Relaxed surfaces of Ta7Se4S9 (R3)

Miller indices refer to the conventional cell with roughly a = 12.1 Å, c = 18.4 Å. A slab's termination, or an adsorbate's site, needn't be the most stable one. Unless it was free, the lattice is the bulk crystal's, which may come from another functional.

A (0001) slab (36 S, 16 Se and 28 Ta atoms), relaxed in r2SCAN+rVV10 with the first 40 atoms held:
80
Lattice="12.1217 0 0 -6.0608 10.4977 0 0 0 25.3778" pbc="T T F"
Ta 1.887 0.503 10.139
Ta 10.743 1.383 10.139
Ta 5.553 8.612 10.139
Ta 7.545 2.078 10.214
Ta 4.088 2.925 10.214
Ta 0.973 3.823 10.215
Ta -2.291 4.611 10.225
Ta 6.549 5.495 10.214
Ta 3.213 6.209 10.225
Ta 0 6.998 10.223
Ta -3.237 7.743 10.215
Ta 2.263 9.429 10.215
Ta -0.922 10.176 10.225
S 3.73 1.042 11.721
S 9.354 2.709 11.721
S 5.098 6.746 11.721
S 6.985 0.273 11.774
Se 0.485 1.877 11.841
Se 6.061 3.499 11.813
S 2.805 4.312 11.774
S -0.445 5.129 11.814
S 8.393 5.912 11.774
S 1.842 7.547 11.814
S -1.396 8.319 11.814
Se -4.678 9.139 11.841
Se 4.193 9.979 11.841
Ta 0 6.998 13.537
Se 5.596 1.628 14.604
Se 7.913 4.032 14.604
Se 4.673 4.837 14.604
Se 0 0 14.688
S -0.969 3.2 14.736
S 1.466 5.547 14.717
S -1.99 6.454 14.717
S 3.774 8.059 14.736
S 0.524 8.994 14.717
S -2.805 9.736 14.736
S 8.873 0.835 14.754
S 2.347 2.396 14.754
S 6.962 7.267 14.754
Ta 0 0 8.013
Se -0.467 5.142 8.503
Se 1.842 7.522 8.503
Se -1.374 8.332 8.503
S 3.764 1.049 8.636
S 0.565 2.122 8.566
S 9.331 2.735 8.636
Se 6.061 3.499 8.58
S 5.088 6.713 8.636
S -4.506 8.947 8.566
S 3.941 9.926 8.566
S 6.952 0.271 8.664
S 2.82 4.341 8.664
S 8.411 5.885 8.664
Ta -0.478 5.115 16.222
Ta 1.87 7.527 16.222
Ta -1.393 8.354 16.222
Ta 7.021 0.292 16.301
Ta 3.768 1.086 16.311
Ta 0.499 1.988 16.305
Ta 9.297 2.721 16.311
Ta 6.061 3.499 16.327
Ta 2.803 4.271 16.301
Ta 8.358 5.935 16.301
Ta 5.117 6.691 16.311
Ta -4.589 9.072 16.305
Ta 4.09 9.936 16.305
S 5.617 1.608 17.839
S -0.948 3.259 17.813
S 7.921 4.06 17.839
S 4.645 4.829 17.839
S 3.712 8.047 17.813
S -2.765 9.689 17.813
Se 0 0 17.937
S 8.859 0.831 17.86
S 2.351 2.41 17.86
S 6.972 7.257 17.86
Se 1.383 5.652 17.958
Se -1.858 6.474 17.958
Se 0.475 8.87 17.958

A (01-12) slab (36 S, 16 Se and 28 Ta atoms), relaxed in r2SCAN+rVV10 with the first 29 atoms held:
80
Lattice="9.2752 0 0 0 12.1217 0 0 0 28.4653" pbc="T T F"
S 5.508 3.774 11.797
Ta 3.074 4.088 11.754
S 1.003 2.805 12.021
S 6.093 6.962 12.33
Ta 3.712 7.545 12.31
Se 1.591 6.061 12.584
Ta 4.286 10.743 12.709
S 6.731 10.132 12.835
S 2.248 9.354 13.032
Ta 4.95 1.887 13.286
S 7.415 1.466 13.43
Se 2.797 0.485 13.669
Se 8.025 4.673 13.811
Ta 5.516 5.139 13.893
S 3.506 3.73 14.126
Se 8.632 7.913 14.339
Ta 6.086 8.324 14.375
S 4.051 6.985 14.671
Ta 6.753 11.614 14.854
S 9.173 11.153 14.985
Se 4.604 10.254 15.241
S 0.493 2.347 15.527
Ta 7.358 2.824 15.481
Se 5.238 1.383 15.792
Se 1.171 5.596 15.917
Ta 7.915 6.061 15.977
S 5.874 4.665 16.311
Ta 8.51 9.274 16.496
S 1.671 8.873 16.551
Se 6.717 4.105 6.69
S 7.729 12.086 7.011
Se 7.237 7.688 7.36
Se 0.981 1.939 7.457
Ta 7.85 2.149 7.633
S 1.202 5.197 7.965
Ta 8.191 5.543 8.141
S 1.752 8.44 8.586
Ta 8.736 8.911 8.907
Se 2.493 11.614 8.966
Ta 9.269 12.06 9.084
Ta 0.677 3.356 9.632
S 7.223 10.655 9.621
S 3.092 2.814 9.673
S 7.902 1.899 9.966
Se 3.751 6.068 10.138
Ta 1.19 6.499 10.09
S 8.381 5.143 10.41
S 4.257 9.325 10.69
Ta 1.82 9.813 10.676
Ta 2.384 0.981 11.147
S 9.082 8.314 11.105
S 4.821 0.522 11.172
S 0.393 11.67 11.515
Ta 7.086 12.063 11.596
S 6.478 7.911 16.794
Se 2.37 0.009 16.985
Ta 9.097 0.501 17.011
S 7.118 11.175 17.261
S 2.871 3.191 17.487
Ta 0.43 3.708 17.542
S 7.69 2.332 17.864
S 3.54 6.675 17.973
Ta 1.139 7.041 18.099
S 8.332 5.607 18.404
Ta 5.753 6.06 18.509
S 4.105 9.906 18.558
Ta 1.616 10.257 18.594
S 8.923 8.814 18.903
Ta 2.138 1.4 19.058
Ta 2.98 4.683 19.326
Se 0.101 0.033 19.586
S 5.224 4.159 19.788
S 1.012 3.359 19.982
Ta 3.768 8.115 20.135
S 6.087 7.41 20.328
Ta 3.814 11.038 20.591
S 3.814 1.233 20.728
Se 1.829 6.491 20.739
S 1.938 9.729 20.966
Se 4.912 9.538 22.102

A (2-1-13) slab (54 S, 24 Se and 42 Ta atoms), relaxed in r2SCAN+rVV10 with the first 45 atoms held:
120
Lattice="9.2752 0 0 1.3543 19.4439 0 0 0 27.7143" pbc="T T F"
Ta 7.033 4.607 11.535
S 4.569 5.052 11.52
S 9.096 16.186 11.745
S 4.267 17.147 11.675
Ta 2.269 15.69 11.889
Se 7.38 8.811 12.033
S 2.81 7.88 12.112
Ta 5.231 7.403 12.153
Se 1.118 0.455 12.357
S 7.245 18.967 12.439
Ta 9.626 18.415 12.626
S 5.527 11.569 12.673
S 1.038 10.566 12.768
Ta 3.474 10.173 12.859
Se 3.959 2.188 13.013
S 8.478 3.182 12.973
Ta 6.467 1.782 13.254
S 3.703 14.269 13.347
S 8.523 13.241 13.367
Ta 1.667 12.819 13.522
Ta 6.244 13.879 13.573
Se 6.746 5.967 13.7
S 2.215 4.971 13.793
Ta 4.625 4.509 13.92
S 1.815 16.979 13.943
S 6.607 16.181 14.034
Ta 9.052 15.566 14.133
S 4.861 8.684 14.252
Se 9.639 7.705 14.385
Ta 2.929 7.216 14.472
S 7.933 0.331 14.636
Se 4.706 18.789 14.655
Ta 7.252 18.418 14.834
S 3.06 11.409 14.972
S 7.83 10.424 15.105
Ta 0.989 10.115 15.177
Se 1.537 2.071 15.309
S 6.109 3.082 15.347
Ta 4.069 1.658 15.53
Se 1.266 14.163 15.691
Ta 8.388 12.716 15.83
S 5.923 13.161 15.815
S 9.096 4.85 16.04
S 4.267 5.812 15.969
Ta 2.269 4.355 16.184
Se 0.853 10.083 6.469
Se 4.075 1.493 6.802
S 1.087 5.807 7.171
S 7.402 8.223 7.431
S 8.32 12.867 7.5
Ta 9.679 7.981 7.577
S 2.814 19.239 7.845
Se 6.258 16.773 8.03
Ta 5.103 18.956 8.144
S 5.805 10.837 8.17
S 3.609 4.269 8.333
Ta 8.203 10.513 8.282
S 9.149 2.539 8.361
Se 4.117 13.62 8.608
Ta 2.273 2.052 8.681
S 7.271 5.123 8.948
Ta 6.574 12.913 9.029
Ta 0.338 4.75 9.221
Ta 5.076 5.621 9.416
S 2.253 16.297 9.449
S 5.156 7.989 9.716
S 9.634 8.969 9.668
Ta 4.599 15.892 9.697
Ta 7.636 7.476 9.837
Se 9.582 19.042 10.056
S 3.532 0.606 10.177
Ta 2.863 18.566 10.214
Se 3.334 10.714 10.348
S 7.925 11.577 10.46
Ta 5.859 10.256 10.57
S 1.7 3.384 10.712
Ta 8.96 1.971 10.837
S 6.512 2.313 10.793
Se 1.555 13.409 10.981
S 6.172 14.426 11.014
Ta 4.08 13.023 11.218
Se 9.205 6.079 11.35
S 4.115 16.046 16.373
Se 8.704 16.895 16.359
Ta 6.54 15.503 16.455
S 7.201 7.595 16.633
Se 2.495 8.574 16.662
Ta 9.632 7.122 16.909
S 5.496 0.205 16.956
S 2.327 18.73 16.991
Ta 4.785 18.273 17.166
Se 5.315 10.244 17.267
S 9.847 11.322 17.27
S 8.522 1.967 17.508
Ta 7.926 9.823 17.479
S 3.703 2.936 17.669
Ta 1.623 1.557 17.843
Ta 6.25 2.452 17.901
S 3.49 13.17 17.872
Se 8.034 14.058 18.016
Ta 9.041 4.312 18.301
S 1.817 5.661 18.262
Ta 5.852 12.667 18.298
S 6.119 16.805 18.562
S 6.688 4.722 18.669
Ta 4.194 15.192 18.69
Ta 7.332 7.049 18.874
S 9.275 8.352 19.023
S 3.006 0.069 19.322
Ta 2.28 18.418 19.319
Ta 5.648 9.805 19.646
S 7.518 11.185 19.606
Se 2.09 15.976 19.753
Ta 8.541 1.208 19.872
S 6.185 1.568 20.052
Se 1.016 2.985 20.155
S 5.613 14.15 20.224
Se 4.082 11.304 20.456
Se 5.607 7.538 20.622
S 10.588 19.111 21.411

A (10-11) slab (72 S, 32 Se and 56 Ta atoms), relaxed in r2SCAN+rVV10 with the first 86 atoms held:
160
Lattice="9.2752 0 0 2.7087 18.3516 0 0 0 33.102" pbc="T T F"
S 2.544 4.133 11.968
S 3.899 13.309 11.968
S 8.915 2.122 12.255
Ta 4.989 3.635 12.343
S 10.269 11.298 12.255
Ta 6.343 12.811 12.343
Ta 2.181 1.882 12.638
Ta 3.535 11.058 12.638
S 4.46 1.222 12.754
S 5.815 10.398 12.754
S 2.819 8.595 12.924
S 4.173 17.771 12.924
Ta 6.88 0.922 13.089
Ta 8.234 10.098 13.089
S 7.604 7.754 13.477
S 8.959 16.93 13.477
Se 4.671 5.859 13.649
Se 6.025 15.035 13.649
Ta 10.04 7.449 13.742
Ta 11.395 16.625 13.742
S 9.377 5.073 14.154
S 10.731 14.249 14.154
Se 6.478 3.125 14.376
Ta 2.522 4.671 14.414
Se 7.833 12.301 14.376
Ta 3.877 13.846 14.414
S 8.272 0.355 15.03
S 1.86 2.297 14.955
S 9.627 9.53 15.03
S 3.215 11.473 14.955
Ta 4.325 1.911 15.177
Ta 5.679 11.087 15.177
S 5.122 8.723 15.609
S 6.476 17.898 15.609
S 2.153 6.786 15.67
S 3.507 15.962 15.67
Ta 7.556 8.483 15.817
Ta 8.91 17.659 15.817
Se 6.931 5.983 16.245
Se 8.285 15.159 16.245
Se 4.037 4.126 16.453
Se 5.392 13.301 16.453
Ta 9.495 5.591 16.551
Ta 10.849 14.767 16.551
S 8.782 3.29 17.002
S 10.136 12.465 17.002
S 5.77 1.324 17.115
S 7.124 10.5 17.115
Ta 1.917 2.94 17.33
Ta 3.271 12.116 17.33
Se 1.25 0.465 17.615
Se 2.604 9.641 17.615
Se 9.039 7.803 17.846
Se 10.393 16.978 17.846
Ta 3.759 0.219 18.018
Ta 5.113 9.395 18.018
S 4.537 7.017 18.355
S 5.891 16.193 18.355
S 1.559 5.051 18.531
S 2.913 14.227 18.531
Ta 6.917 6.617 18.779
Ta 8.272 15.793 18.779
S 6.388 4.234 19.044
S 7.742 13.41 19.044
S 3.401 2.347 19.26
S 4.755 11.523 19.26
Ta 8.835 3.864 19.403
Ta 10.189 13.04 19.403
Se 8.104 1.436 19.699
Se 9.458 10.612 19.699
S 6.579 8.76 19.919
S 7.933 17.936 19.919
Ta 1.36 1.174 20.087
Ta 2.715 10.35 20.087
Se 1.997 7.897 20.397
Se 3.352 17.073 20.397
S 8.382 5.964 20.615
S 9.736 15.14 20.615
Ta 4.543 7.653 20.729
Ta 5.897 16.828 20.729
S 3.899 5.302 21.069
S 5.253 14.478 21.069
S 0.994 3.291 21.356
Ta 6.343 4.804 21.444
S 2.348 12.467 21.356
Ta 7.697 13.98 21.444
S 2.568 0.776 7.115
S 3.805 9.804 7.244
S 7.631 1.92 7.552
Se 6.751 6.163 7.594
Se 7.256 16.193 7.711
S 8.905 11.162 7.818
Ta 8.05 4.105 7.989
Ta 0.754 1.483 8.358
Ta 1.867 10.837 8.395
Se 10.448 8.322 8.523
Se 2.646 17.493 8.503
Ta 5.217 17.361 8.935
Ta 3.667 8.252 9.031
S 3.278 5.833 9.148
S 0.564 3.81 9.338
S 4.473 15.031 9.286
S 10.96 12.956 9.415
Ta 5.626 5.39 9.718
Ta 6.805 14.798 9.677
S 6.435 12.351 9.821
S 5.012 3.061 9.906
S 2.142 1.08 10.247
Ta 8.902 11.88 10.21
Ta 7.473 2.734 10.299
S 3.478 10.342 10.268
Se 6.734 0.295 10.546
Se 8.112 9.474 10.578
S 5.295 7.578 10.755
S 6.551 16.804 10.935
Ta 9.259 0.002 10.99
Ta 1.377 9.164 10.96
Se 9.932 6.712 11.295
Se 11.242 15.903 11.303
S 8.389 14.022 11.399
S 7.049 4.816 11.563
Ta 3.205 6.471 11.606
Ta 4.514 15.651 11.675
Ta 3.563 3.055 21.718
Ta 4.894 12.198 21.712
S 5.818 2.371 21.818
S 7.154 11.54 21.794
S 2.838 0.599 22.016
S 4.113 9.744 22.043
Ta 8.213 2.136 22.203
Ta 9.541 11.353 22.164
S 8.896 8.921 22.472
S 10.282 18.08 22.501
Se 7.453 16.23 22.742
Se 6.031 7.01 22.767
Ta 3.487 17.844 22.853
Ta 2.064 8.506 22.979
S 1.514 6.139 23.111
S 2.849 15.352 23.137
Se 7.849 4.342 23.533
Ta 3.818 5.898 23.545
Ta 5.351 15.017 23.49
Se 9.165 13.495 23.587
S 3.206 3.451 24.014
S 4.51 12.67 24.004
Ta 6.913 12.355 24.119
S 0.375 1.606 24.201
Ta 5.66 3.176 24.182
S 1.679 10.729 24.17
Ta 7.739 0.384 24.704
S 3.644 7.962 24.725
Ta 8.943 9.646 24.671
S 5.069 17.24 24.812
Ta 3.038 16.286 25.19
Se 5.22 5.113 25.631
Se 9.824 7.754 25.647
Se 6.549 14.357 25.628
S 5.884 1.411 25.699
S 7.05 10.602 25.674
Se 10.47 17.021 26.594

A (4-1-35) slab (90 S, 40 Se and 70 Ta atoms), relaxed in r2SCAN+rVV10 with the first 80 atoms held:
200
Lattice="9.2752 0 0 4.063 36.681 0 0 0 26.2497" pbc="T T F"
S 2.819 7.845 12.036
S 8.382 13.402 12.003
S 6.579 16.283 12.022
S 2.913 21.923 12.035
S 8.478 27.553 12.015
S 4.861 33.203 11.97
S 12.335 36.02 12.031
Se 6.478 2.185 12.085
Se 4.671 5.014 12.059
S 10.269 10.628 12.058
S 4.755 19.123 12.07
Se 10.393 24.759 12.054
Se 6.746 30.431 12.069
S 5.815 9.633 12.318
S 3.899 12.648 12.279
Se 1.997 15.329 12.271
Se 9.458 18.132 12.269
S 7.742 21.005 12.329
Se 3.959 26.597 12.286
Se 9.639 32.282 12.328
S 1.86 1.24 12.441
S 9.377 4.127 12.354
S 7.604 6.893 12.363
Ta 3.535 10.302 12.369
S 5.891 23.871 12.352
S 11.49 29.485 12.393
S 7.83 35.094 12.392
Ta 2.522 3.673 12.505
Ta 0.765 6.531 12.543
Ta 6.343 12.073 12.519
Ta 4.543 15.009 12.532
Ta 12.204 31.826 12.527
Ta 10.265 34.81 12.534
Ta 4.325 0.811 12.56
Ta 8.234 9.259 12.568
Ta 2.715 17.782 12.58
Ta 10.189 20.557 12.585
Ta 6.467 26.258 12.616
Ta 4.625 29.065 12.624
Ta 8.272 23.378 12.664
S 2.153 5.41 14.246
Se 4.037 2.639 14.345
S 9.627 8.228 14.307
Se 6.025 13.903 14.335
S 4.173 16.734 14.312
S 2.348 19.517 14.335
S 9.736 22.291 14.28
S 7.933 25.172 14.299
S 6.109 28.012 14.346
S 4.267 30.812 14.312
Se 11.747 33.648 14.33
S 9.833 36.442 14.291
Se 7.833 11.074 14.362
Se 3.352 24.217 14.548
Se 10.813 27.021 14.546
Se 6.931 4.49 14.605
S 1.456 13.016 14.63
S 8.959 15.782 14.64
S 7.169 18.522 14.595
Ta 4.889 19.19 14.646
S 5.253 21.537 14.555
S 9.096 29.894 14.605
S 7.245 32.76 14.628
Se 5.313 35.486 14.563
S 8.782 1.693 14.67
S 5.122 7.302 14.668
S 3.215 10.129 14.717
Ta 9.495 4.034 14.804
Ta 7.556 7.018 14.811
Ta 5.679 9.7 14.836
Ta 3.877 12.562 14.782
Ta 2.12 15.42 14.82
Ta 9.588 18.148 14.845
Ta 7.697 20.962 14.795
Ta 5.897 23.898 14.809
Ta 1.917 1.273 14.901
Ta 4.069 26.671 14.857
Ta 11.544 29.446 14.862
Ta 9.626 32.267 14.94
Ta 7.822 35.147 14.892
Se 3.929 24.032 6.279
S 8.955 2.136 6.439
S 9.017 30.322 6.376
S 7.104 34.507 6.398
Se 2.161 13.366 6.515
Se 7.525 19.126 6.479
Se 7.425 5.219 6.593
S 9.402 16.156 6.609
S 4.032 10.379 6.812
S 11.738 29.455 7.361
S 4.238 26.797 7.514
S 3.288 6.189 7.636
S 9.294 25.996 7.559
Se 12.688 34.397 7.563
Se 6.667 0.403 7.693
S 2.16 1.238 7.655
Se 1.188 8.908 7.684
Se 6.853 14.382 7.716
S 3.394 20.12 7.7
S 5.231 31.456 7.664
S 4.943 3.196 7.775
S 8.828 11.724 7.808
S 10.653 23.001 7.842
S 7.1 28.386 7.831
S 5.089 17.168 7.852
Ta 9.227 0.204 8.038
Ta 7.394 2.84 8.019
Ta 1.961 11.421 8.045
Ta 9.445 14.1 7.991
Ta 7.599 16.805 7.986
Ta 9.65 28.42 8.003
Ta 4.714 29.016 7.986
Ta 5.865 33.825 8.037
Ta 5.609 5.465 8.146
Ta 5.775 19.421 8.084
Ta 3.711 22.488 8.117
Ta 11.62 25.335 8.085
Ta 7.594 30.781 8.08
Ta 3.627 8.583 8.18
S 5.291 7.441 9.627
Se 5.559 21.509 9.634
S 11.059 27.195 9.689
Se 7.436 32.797 9.722
S 5.48 35.634 9.706
S 8.822 1.82 9.814
S 7 4.515 9.821
S 1.564 13.071 9.769
Se 9.065 15.868 9.833
S 7.175 18.542 9.778
S 3.577 24.252 9.823
S 3.408 10.324 9.86
Se 9.175 29.989 9.895
Ta 2.204 1.423 9.957
S 2.52 3.784 9.991
Se 9.94 6.452 9.958
Se 8.129 9.277 9.992
Se 2.633 17.763 9.995
Se 8.273 23.444 10.026
S 12.08 31.929 10.047
S 4.457 0.755 10.086
S 6.379 12.099 10.062
S 4.527 14.923 10.086
S 10.151 20.585 10.104
S 6.534 26.167 10.112
S 10.305 34.69 10.063
Ta 3.204 6.126 10.231
Ta 9.006 25.933 10.176
S 4.535 29.022 10.236
Ta 6.861 0.369 10.29
Ta 4.943 3.196 10.263
Ta 1.379 8.896 10.3
Ta 8.833 11.732 10.281
Ta 6.921 14.497 10.343
Ta 3.273 20.249 10.325
Ta 10.819 22.953 10.254
Ta 7.021 28.559 10.317
Ta 5.196 31.462 10.269
Ta 12.71 34.319 10.27
Ta 5.118 17.282 10.361
S 3.616 14.414 16.533
S 7.129 8.718 16.639
Se 7.465 22.801 16.623
S 5.488 25.669 16.6
S 3.425 0.233 16.661
S 1.643 3.038 16.655
Se 9.203 5.987 16.699
Se 5.562 11.601 16.671
S 10.996 17.097 16.674
Ta 6.3 28.104 16.669
S 3.744 28.42 16.715
S 11.054 31.128 16.662
S 9.319 34.028 16.69
Se 9.15 19.95 16.774
S 2.762 21.947 16.788
Ta 9.108 15.74 16.942
Ta 6.938 18.784 16.874
Ta 9.143 29.658 16.886
Ta 7.351 32.804 16.921
Ta 8.987 1.776 16.971
Ta 7.166 4.702 17.025
Ta 5.09 7.604 16.955
Ta 3.386 10.555 17.034
Ta 1.774 13.051 16.954
Ta 5.229 21.654 17.016
S 8.48 27.321 17.022
Ta 10.918 27.303 16.982
Ta 5.634 35.562 16.984
S 4.6 19.261 17.109
Ta 3.573 24.059 17.15
S 6.826 30.37 17.243
Se 2.962 8.276 17.988
Se 8.828 13.556 18.001
S 7.352 16.825 18.069
S 5.432 5.68 18.215
S 7.318 2.769 18.267
S 11.26 25.374 18.312
Se 12.979 36.385 18.291
Se 5.734 33.617 18.572
S 2.573 11.8 18.818
S 5.079 23.219 18.807

A (0001) slab (72 S, 32 Se and 56 Ta atoms), relaxed in r2SCAN+rVV10 with the first 54 atoms held:
160
Lattice="12.1217 0 0 0 20.9954 0 0 0 27.0739" pbc="T T F"
S 3.73 1.042 11.721
S 9.354 2.709 11.721
S 5.098 6.746 11.721
S 9.791 11.54 11.721
S 3.293 13.207 11.721
S 11.159 17.244 11.721
S 6.985 0.273 11.774
Se 0.485 1.877 11.841
Se 6.061 3.499 11.813
S 2.805 4.312 11.774
S 11.676 5.129 11.814
S 8.393 5.912 11.774
S 1.842 7.547 11.814
S 10.725 8.319 11.814
Se 7.444 9.139 11.841
Se 4.193 9.979 11.841
S 0.924 10.771 11.774
Se 6.546 12.375 11.841
Se 0 13.997 11.813
S 8.866 14.81 11.774
S 5.615 15.627 11.814
S 2.332 16.41 11.774
S 7.902 18.045 11.814
S 4.665 18.817 11.814
Se 1.383 19.637 11.841
Se 10.254 20.477 11.841
Ta 0 6.998 13.537
Ta 6.061 17.496 13.537
Se 5.596 1.628 14.604
Se 7.913 4.032 14.604
Se 4.673 4.837 14.604
Se 11.657 12.126 14.604
Se 1.853 14.53 14.604
Se 10.734 15.335 14.604
Se 0 0 14.688
S 11.153 3.2 14.736
S 1.466 5.547 14.717
S 10.132 6.454 14.717
S 3.774 8.059 14.736
S 0.524 8.994 14.717
S 9.317 9.736 14.736
Se 6.061 10.498 14.688
S 5.092 13.698 14.736
S 7.527 16.045 14.717
S 4.071 16.952 14.717
S 9.834 18.556 14.736
S 6.584 19.491 14.717
S 3.256 20.234 14.736
S 8.873 0.835 14.754
S 2.347 2.396 14.754
S 6.962 7.267 14.754
S 2.813 11.333 14.754
S 8.408 12.893 14.754
S 0.901 17.765 14.754
Ta 12.119 0.003 8.036
Se 11.65 5.151 8.511
Se 1.868 7.557 8.504
Se 10.713 8.354 8.529
Se 5.603 15.594 8.523
Se 7.903 18.007 8.517
Se 4.682 18.821 8.503
S 3.765 1.057 8.628
S 0.548 2.126 8.599
S 9.315 2.734 8.624
Se 6.054 3.498 8.552
S 8.398 5.911 8.647
S 5.088 6.697 8.645
S 0.93 10.772 8.649
S 9.846 11.554 8.641
S 3.26 13.238 8.644
Se 0.006 13.996 8.55
S 8.87 14.815 8.643
S 11.158 17.2 8.621
S 1.561 19.457 8.594
S 10.006 20.407 8.599
S 6.946 0.271 8.666
S 2.821 4.344 8.667
S 7.468 9.138 8.677
S 4.175 9.969 8.665
S 6.54 12.397 8.655
S 2.345 16.379 8.667
Ta 5.577 8.574 10.145
Ta 7.969 11.065 10.144
Ta 4.643 11.873 10.145
Ta 1.915 0.528 10.156
Ta 10.701 1.396 10.155
Ta 7.525 2.098 10.198
Ta 4.113 2.932 10.201
Ta 0.981 3.866 10.232
Ta 9.797 4.598 10.216
Ta 6.562 5.467 10.198
Ta 3.213 6.203 10.226
Ta 0.011 7.007 10.225
Ta 8.854 7.73 10.215
Ta 2.28 9.449 10.213
Ta 11.235 10.218 10.225
Ta 1.457 12.59 10.203
Ta 10.167 13.449 10.197
Ta 7.07 14.28 10.209
Ta 3.75 15.108 10.228
Ta 0.474 15.965 10.201
Ta 9.309 16.678 10.217
Ta 6.051 17.49 10.224
Ta 2.846 18.214 10.232
Ta 11.623 19.067 10.154
Ta 8.281 19.919 10.233
Ta 5.131 20.686 10.219
Ta 6.061 3.499 16.208
Ta 11.629 5.088 16.235
Ta 1.895 7.514 16.227
Ta 10.714 8.366 16.227
Ta 5.575 15.609 16.221
Ta 7.944 18.034 16.228
Ta 4.667 18.872 16.228
Ta 7.067 0.279 16.302
Ta 3.706 1.066 16.295
Ta 0.49 1.952 16.311
Ta 9.34 2.674 16.295
Ta 2.77 4.238 16.299
Ta 8.338 5.981 16.302
Ta 5.133 6.761 16.298
Ta 7.509 9.073 16.307
Ta 4.123 9.929 16.306
Ta 0.954 10.806 16.299
Ta 9.83 11.588 16.308
Ta 6.559 12.48 16.303
Ta 3.234 13.223 16.308
Ta 0.002 13.996 16.326
Ta 8.874 14.763 16.301
Ta 2.301 16.422 16.299
Ta 11.18 17.182 16.308
Ta 1.461 19.6 16.307
Ta 10.164 20.45 16.307
S 11.192 3.247 17.825
S 3.699 8.067 17.83
S 9.345 9.697 17.812
S 2.806 11.325 17.849
S 11.675 12.109 17.844
S 5.113 13.755 17.813
S 1.856 14.556 17.844
S 10.709 15.328 17.844
S 0.916 17.758 17.848
S 9.784 18.549 17.809
S 3.288 20.166 17.826
S 8.859 0.825 17.883
S 2.341 2.407 17.876
S 6.973 7.263 17.887
Se 0.473 8.872 17.941
S 8.41 12.91 17.86
Se 7.448 16.149 17.947
S 5.557 1.438 17.955
S 8.084 4.093 17.952
S 4.522 4.97 17.956
Se 1.357 5.657 17.959
Se 10.276 6.487 17.957
Se 6.065 10.513 17.951
Se 4.206 16.974 17.953
Se 6.543 19.345 17.964
Se 12.117 20.982 17.957
Ta 6.048 3.501 18.831

A (11-23) slab (54 S, 24 Se and 42 Ta atoms), relaxed in r2SCAN+rVV10 with the first 44 atoms held:
120
Lattice="9.2752 0 0 -1.3543 19.4439 0 0 0 27.6992" pbc="T T F"
Se 2.797 2.079 11.563
Ta 7.915 8.111 11.745
S 5.376 18.914 11.659
Se 1.171 7.656 11.854
S 6.456 10.131 11.878
Ta 2.358 16.308 12.085
S 0.893 18.256 12.119
S 4.739 15.77 12.31
Ta 7.358 4.909 12.429
S 0.493 4.479 12.64
S 5.874 6.924 12.552
Ta 1.719 12.879 12.79
S 4.153 12.6 12.941
Se 0.236 15.017 12.867
Ta 6.753 1.571 13.023
Se 5.238 3.671 13.23
S 9.173 1.186 13.308
Ta 1.041 9.757 13.343
S 3.461 9.338 13.506
S -0.351 11.773 13.494
Ta 4.732 17.769 13.74
Se 4.604 0.436 13.866
Se 7.278 17.372 13.852
Ta 0.44 6.525 14.023
Ta 5.74 8.997 14.083
S 2.887 6.058 14.243
S 8.281 8.555 14.173
Ta 4.162 14.619 14.418
Se 6.671 14.154 14.507
S 2.696 16.621 14.492
Ta -0.22 3.248 14.636
S 7.717 5.291 14.827
Se 2.344 2.823 14.895
Ta 3.596 11.364 15.003
S 2.151 13.384 15.135
S 6.061 11.021 15.287
S 7.122 2.002 15.445
Ta 7.156 19.408 15.387
Ta 2.932 8.104 15.62
S 0.317 19.053 15.58
Se 1.442 10.188 15.858
S 5.376 7.578 15.954
Ta 6.561 16.22 16.04
S 5.102 18.239 16.173
S 2.948 9.913 6.918
Se 6.145 14.716 7.067
Se 2.073 6.466 7.169
Se 0.944 19.021 7.352
S 7.844 1.814 7.62
S 5.994 7.729 7.909
Ta 7.789 19.348 7.88
Ta 3.65 8.158 7.985
S 1.554 3.253 8.05
S 0.516 15.837 8.269
S 5.841 18.103 8.325
Ta 7.495 16.295 8.405
S 5.486 4.468 8.538
Se 5.217 11.536 8.508
Ta 3.181 4.829 8.635
S -0.107 12.505 8.917
Ta 6.962 13.22 8.869
S 4.84 1.209 9.133
Ta 2.506 1.453 9.174
Se 8.599 9.317 9.506
Ta 6.081 9.521 9.577
Ta 7.067 0.891 9.755
Ta 0.542 17.822 9.776
S 2.96 17.37 9.928
S 0.434 0.421 10.085
Ta 5.454 6.488 10.095
Se 7.998 6.051 10.191
S 3.958 8.521 10.289
Ta -0.078 14.587 10.374
Se 2.453 14.13 10.605
Ta 4.932 3.24 10.671
S 7.802 16.6 10.686
S 3.426 5.259 10.892
S 7.394 2.901 10.981
Ta -0.72 11.357 11.106
S 7.108 13.43 11.176
S 1.691 10.932 11.285
Ta 2.913 19.395 11.3
Se -0.145 15.769 16.177
Ta 2.296 4.949 16.358
S 0.877 6.932 16.404
S 4.732 4.457 16.607
Ta 5.958 13.003 16.701
S 4.522 15.011 16.83
S -0.838 12.6 16.925
S 4.127 1.314 17.092
Ta 1.661 1.614 17.053
Se 0.145 3.721 17.183
Ta 5.326 9.684 17.256
S 7.85 9.26 17.465
Se 3.833 11.795 17.566
S 2.17 17.629 17.618
Ta -0.249 17.899 17.662
S 8.933 0.414 17.819
Ta 4.536 6.506 17.9
Se 3.141 8.59 18.218
Ta 8.213 14.624 18.243
Ta 4.36 17.154 18.374
S 6.941 16.677 18.512
Ta 3.928 3.239 18.57
S 2.638 5.298 18.841
Ta 7.661 11.332 18.846
Ta 3.832 0.252 19.184
S 6.348 13.368 19.177
S 2.048 2.006 19.418
Ta 7.171 8.104 19.411
Se 6.214 5.806 19.582
Ta 1.647 16.366 19.6
S 4.763 19.013 19.651
S 5.802 9.993 19.812
S 0.42 14.489 20.057
S 3.802 15.741 20.194
Se 0.142 11.239 20.318
Se 5.038 2.257 20.48
Se 0.58 18.338 20.529
S -0.459 7.955 20.794
